Relaxed structures from a DFT study of a Si vacancy near the interface of SiO2 on Si(001) under 1.5% biaxial compression

They can include metastable forms and reference structures, such as a clean host or a free molecule. Learned potentials proposed many of the starting structures, and made any amorphous part.

A periodic cell (H12O138Si265, charge -2), relaxed in HSE06:
415
Lattice="10.7253 10.7253 0 -10.7253 10.7253 0 0.5164 0.1638 30.357" pbc="T T T"
O -7.933 8.07 0.175
O 2.798 8.071 0.171
O -2.519 2.674 0.274
O -2.523 13.402 0.269
Si 1.656 6.989 0.648
Si -6.334 14.786 0.648
Si 4.382 14.771 0.645
Si 1.645 17.712 0.64
Si 1.294 1.301 0.743
Si -6.82 9.184 0.658
Si 3.911 9.183 0.659
Si -3.353 7.28 0.841
Si -1.681 8.995 0.841
Si 1.292 12.028 0.756
Si 7.164 12.248 0.816
Si -3.565 12.26 0.83
Si -3.369 17.99 0.832
Si -1.697 19.698 0.814
Si -1.406 3.735 0.858
Si -1.413 14.464 0.86
Si 2.822 5.335 1.899
Si 2.802 16.046 1.882
Si -2.492 5.445 2.037
Si -5.211 8.1 2.008
Si 0.138 8.094 2.048
Si 5.516 8.099 2.014
Si -7.914 10.775 2.009
Si 2.811 10.768 2.011
Si -2.498 16.172 2.043
Si 0.118 18.815 2.032
Si 5.613 13.449 2.103
Si -5.106 13.472 2.119
Si 0.063 2.589 2.227
Si -2.521 10.712 2.199
Si 8.204 10.687 2.176
Si 0.05 13.314 2.23
Si -6.553 6.662 3.314
Si 4.191 6.67 3.346
Si 1.501 4.036 3.378
Si -9.262 9.442 3.405
Si 1.491 9.434 3.432
Si -6.542 12.108 3.389
Si 4.18 12.093 3.39
Si 1.485 14.757 3.378
Si -3.822 4.103 3.457
Si -1.121 6.699 3.454
Si -3.972 9.437 3.489
Si 6.76 9.428 3.493
Si -3.821 14.85 3.486
Si -1.131 17.429 3.458
Si -1.225 12.023 3.63
Si 9.513 11.987 3.595
Si -7.893 8.039 4.705
Si -2.539 2.708 4.842
Si -5.236 5.391 4.787
Si 0.204 5.364 4.819
Si -2.551 8.05 4.771
Si 2.878 8.051 4.758
Si 5.465 10.78 4.85
Si -7.882 13.441 4.776
Si 2.826 13.426 4.763
Si 0.188 16.086 4.82
Si -5.202 16.153 4.84
Si -2.539 18.787 4.791
Si -10.555 10.689 4.901
Si 0.167 10.692 4.89
Si -5.256 10.795 4.851
Si -2.531 13.491 4.899
Si -6.596 9.39 6.141
Si 1.517 17.454 6.147
Si -1.157 4.024 6.18
Si -3.887 6.721 6.165
Si 1.543 6.724 6.166
Si -1.22 9.36 6.197
Si 4.203 9.376 6.222
Si -9.215 12.096 6.176
Si -3.896 12.131 6.215
Si 1.496 12.086 6.177
Si 6.831 12.102 6.197
Si -6.545 14.782 6.169
Si 4.161 14.762 6.153
Si -3.849 17.487 6.237
Si -1.213 20.091 6.224
Si -1.174 14.836 6.268
Si -2.541 5.353 7.52
Si 0.146 8.022 7.534
Si -5.246 8.063 7.528
Si -7.902 10.736 7.54
Si -2.551 10.745 7.548
Si 2.811 10.721 7.537
Si 5.484 13.431 7.545
Si 2.829 16.102 7.533
Si 0.165 2.689 7.564
Si 2.88 5.408 7.57
Si 8.162 10.747 7.565
Si 0.147 13.409 7.56
Si -5.205 13.484 7.581
Si 0.155 18.738 7.552
Si 5.633 8.139 7.675
Si -2.465 16.248 7.681
Si 1.522 4.033 8.902
Si -1.191 6.676 8.892
Si -3.915 9.41 8.903
Si 1.464 9.379 8.909
Si -6.563 12.103 8.882
Si -1.214 12.078 8.937
Si 4.141 12.075 8.885
Si 9.546 12.052 8.916
Si 6.851 14.743 8.913
Si -3.841 14.828 8.943
Si 1.486 14.751 8.904
Si 4.151 17.446 8.924
Si 1.446 20.14 8.889
Si 4.233 6.753 8.953
Si 7.05 9.414 9.145
Si -1.177 17.661 9.147
Si -2.562 8.024 10.217
Si 5.481 10.772 10.248
Si 0.143 5.327 10.265
Si 2.815 8.061 10.298
Si 0.126 10.712 10.287
Si -5.264 10.766 10.268
Si -7.91 13.387 10.286
Si -2.554 13.431 10.319
Si 2.822 13.407 10.269
Si 8.16 13.371 10.294
Si 0.151 16.084 10.259
Si 5.507 16.087 10.273
Si -5.093 16.21 10.348
Si 2.763 18.776 10.278
Si -0.092 21.217 10.28
Si 8.776 8.649 10.939
Si -9.337 11.943 11.526
Si -1.199 3.991 11.638
Si -3.871 6.702 11.632
Si 1.482 6.657 11.636
Si -1.253 9.349 11.604
Si -6.621 9.428 11.619
Si 4.152 9.442 11.642
Si 1.49 12.056 11.634
Si 4.172 14.737 11.644
Si -6.509 14.777 11.63
Si -3.956 12.104 11.67
Si 6.766 12.067 11.689
Si -1.191 14.776 11.67
Si 1.46 17.383 11.67
Si -3.662 17.632 11.66
Si 8.053 10.389 12.684
Si -0.193 18.667 12.719
Si 0.133 2.569 12.934
Si 0.055 7.953 12.949
Si -5.243 8.085 12.927
Si -2.644 10.667 12.944
Si -2.537 5.344 13.011
Si 2.848 5.322 13.017
Si 5.489 8.055 12.953
Si -8.003 10.719 13.014
Si 0.156 13.391 12.988
Si 2.867 16.076 13.026
Si 2.805 10.748 13.062
Si -5.285 13.437 13.114
Si 5.456 13.439 13.104
Si -2.564 16.09 13.056
Si 9.388 11.812 14.004
Si 1.253 19.94 14.078
Si -1.278 12.009 14.213
Si 1.501 3.914 14.318
Si 4.196 6.747 14.337
Si 1.401 9.285 14.251
Si 4.221 17.489 14.337
Si -1.235 6.667 14.437
Si -3.963 9.363 14.39
Si 6.748 9.375 14.38
Si 1.534 14.701 14.373
Si 6.848 14.799 14.436
Si -1.215 17.399 14.437
Si -6.656 12.058 14.467
Si 4.113 12.095 14.518
Si -3.891 14.797 14.469
Si 10.671 10.518 15.458
Si -0.009 10.575 15.54
Si 8.213 13.215 15.489
Si 2.678 18.767 15.541
Si 0.176 5.262 15.678
Si 2.752 8.024 15.651
Si -2.516 13.332 15.673
Si 0.181 16.024 15.718
Si 5.667 5.649 15.806
Si -5.02 5.657 15.797
Si -2.613 8.037 15.788
Si 8.094 8.029 15.769
Si -5.286 10.707 15.806
Si 5.45 10.701 15.83
Si 2.959 2.868 15.874
Si 2.983 13.629 15.915
O 0.995 0.81 16.205
O 1.057 11.565 16.293
Si -0.859 3.514 16.782
Si -0.808 14.312 16.915
Si 4.134 4.503 16.998
Si 1.731 6.423 16.997
Si -6.889 9.454 16.987
Si 9.229 9.572 17.025
Si 7.12 11.839 17.028
Si 4.16 15.274 17.011
Si 1.744 17.191 16.986
Si 3.884 9.465 17.069
Si -1.477 9.581 17.054
Si -3.623 11.831 17.073
Si 0.742 1.935 17.341
O 2.258 2.517 17.374
Si -3.942 7.021 17.446
Si 6.779 7.011 17.436
Si 0.786 12.705 17.409
O 2.298 13.298 17.432
O 2.982 16.282 17.546
O 2.935 5.475 17.558
O -2.548 10.705 17.591
O 8.2 10.73 17.574
H -7.777 10.401 17.712
H 2.958 10.385 17.781
H -1.406 3.887 18.097
O 1.068 7.088 18.325
O 6.654 12.711 18.328
O -5.83 14.635 18.31
H -1.209 14.697 18.277
O 4.914 14.698 18.335
O 1.079 17.851 18.318
O -0.902 8.846 18.405
O -4.114 12.643 18.404
O -0.908 19.582 18.385
Si -5.534 8.389 18.537
Si 5.241 8.387 18.586
O 0.222 1.216 18.697
O 0.255 11.96 18.746
O -1.285 6.291 19.138
Si -0.25 7.541 19.109
Si -4.545 14.047 19.066
Si 6.196 14.066 19.061
O -3.296 15.082 19.11
O -1.291 17.029 19.124
Si -0.255 18.28 19.091
O -3.289 4.381 19.164
Si -2.865 5.941 19.336
Si -2.868 16.645 19.309
O -4.956 9.683 19.401
O 5.843 9.662 19.463
O -6.115 7.378 19.713
O 4.64 7.373 19.749
Si -0.029 1.232 20.282
Si -0.021 11.955 20.325
O 0.199 7.972 20.603
O 5.732 13.743 20.56
O -5.004 13.799 20.582
O 0.185 18.704 20.59
O -1.598 11.886 20.725
O 9.127 11.9 20.721
O 0.602 2.591 20.85
O -3.099 6.277 20.931
Si -5.248 10.241 20.893
Si 5.502 10.232 20.94
O -10.055 10.62 20.88
O 0.676 10.613 20.912
O 0.59 13.31 20.917
O -3.109 16.954 20.909
O -6.235 11.511 20.969
O 4.483 11.481 20.989
O 3.16 2.989 21.286
Si -6.291 7.521 21.318
O 3.163 13.707 21.265
Si 4.457 7.511 21.352
Si 4.602 13.028 21.445
Si 0.041 9.269 21.545
Si -6.122 13.048 21.455
Si 0.037 20.004 21.527
O -3.861 10.708 21.554
O 6.866 10.745 21.612
O 2.943 7.118 21.741
O -5.956 9.05 21.731
O 2.927 17.843 21.72
Si 1.666 3.286 21.825
O 1.427 4.898 21.764
O 4.802 9.036 21.777
O -1.549 9.495 21.773
O 9.174 9.509 21.764
Si -2.306 10.921 21.825
Si 8.434 10.942 21.835
O 1.432 15.615 21.791
Si 1.687 14.006 21.854
O 5.428 6.54 22.194
O -5.314 6.56 22.163
Si -3.808 6.03 22.367
Si -3.787 16.733 22.363
Si 2.238 5.983 22.638
Si 2.241 16.717 22.643
O -3.824 4.471 22.821
O -3.802 15.182 22.84
O 0.768 19.787 22.939
O 0.768 9.049 22.958
O -5.595 13.189 22.983
O 5.122 13.196 22.973
O 1.399 2.671 23.295
O -2.125 11.542 23.3
O 8.646 11.553 23.311
O 1.468 13.389 23.328
O 3.377 5.146 23.42
O 3.39 15.892 23.424
O -3.13 6.855 23.592
O -3.078 17.573 23.559
O 1.315 6.644 23.778
Si -4.594 14.155 23.812
Si 6.128 14.159 23.799
O 1.325 17.391 23.78
H 1.842 3.044 24.06
H 1.906 13.78 24.087
Si 0.642 8.044 24.204
Si 0.655 18.796 24.198
O -0.889 7.751 24.534
O 7.147 13.236 24.632
O -0.87 18.502 24.555
Si -2.739 11.865 24.747
Si 7.995 11.871 24.744
O -3.585 13.232 24.657
Si 3.862 5.015 24.942
Si -2.29 7.117 24.948
O -5.433 15.008 24.901
O 5.294 15.003 24.9
Si 3.87 15.744 24.946
Si -2.271 17.846 24.934
O -3.681 10.634 25.239
O 7.047 10.637 25.222
O 1.341 8.699 25.48
O 1.368 19.469 25.458
O 2.728 4.085 25.634
O 3.99 6.457 25.635
O 2.73 14.817 25.633
O 4.004 17.182 25.645
O -2.067 16.451 25.746
O -2.08 5.724 25.76
O -1.507 12.1 25.763
O 9.206 12.108 25.784
O 7.742 8.182 25.929
O -2.972 8.187 25.955
O -5.456 8.755 26.097
O 5.264 8.756 26.076
Si 6.742 9.411 26.237
Si -3.979 9.412 26.259
H 2.823 10.549 26.325
H -7.87 10.562 26.353
O 0.749 2.619 26.501
O 0.753 13.341 26.495
Si -6.318 7.55 26.764
Si 4.406 7.551 26.75
Si -8.643 9.384 26.754
Si 2.067 9.369 26.753
Si -0.755 2.185 26.948
Si -0.752 12.906 26.933
Si 2.026 3.487 26.956
Si 2.028 14.211 26.953
O -1.556 14.278 27.243
Si -1.876 15.867 27.244
O -1.556 3.558 27.261
Si -1.878 5.146 27.26
O 3.077 8.238 27.355
O 3.071 18.959 27.355
O 6.874 9.996 27.747
O -7.638 13.256 27.701
O 3.09 13.253 27.692
O -5.507 14.827 27.742
O 5.226 14.825 27.742
O 0.967 9.805 27.848
O -3.846 10.004 27.766
O 0.977 20.542 27.846
O 1.647 4.709 27.929
O -5.477 6.765 27.906
O 5.252 6.767 27.889
O 1.645 15.426 27.932
O -0.656 5.958 27.971
O -0.657 16.676 27.963
O -3.231 5.385 28.094
O -5.361 12.14 28.077
O 5.364 12.133 28.063
O -3.233 16.104 28.074
O -0.634 11.899 28.195
O 10.096 11.903 28.208
Si -6.188 13.49 28.366
Si 4.541 13.485 28.356
Si -4.797 16.124 28.427
Si 5.928 16.122 28.438
Si 6.113 10.919 28.84
Si 0.585 5.454 28.891
Si 0.092 10.636 28.918
Si 10.815 10.63 28.92
Si -4.618 10.924 28.854
Si 0.582 16.178 28.888
O -0.965 9.63 29.617
O 9.754 9.61 29.591
O -5.69 10.011 29.645
O 5.047 10.013 29.649
O 1.361 17.363 29.648
O 1.365 6.633 29.662
H -3.1 7.206 29.762
H -3.127 17.909 29.757
O -0.003 4.39 29.938
O -3.592 11.6 29.886
O 7.149 11.601 29.858
O -6.315 13.782 29.95
O 4.412 13.77 29.939
O -0.006 15.122 29.943
O -5.002 16.014 30.035
O 5.72 16.007 30.044
O 1.007 11.152 30.133
H 2.357 2.463 30.182
O -9.74 11.133 30.157
H 2.368 13.21 30.224
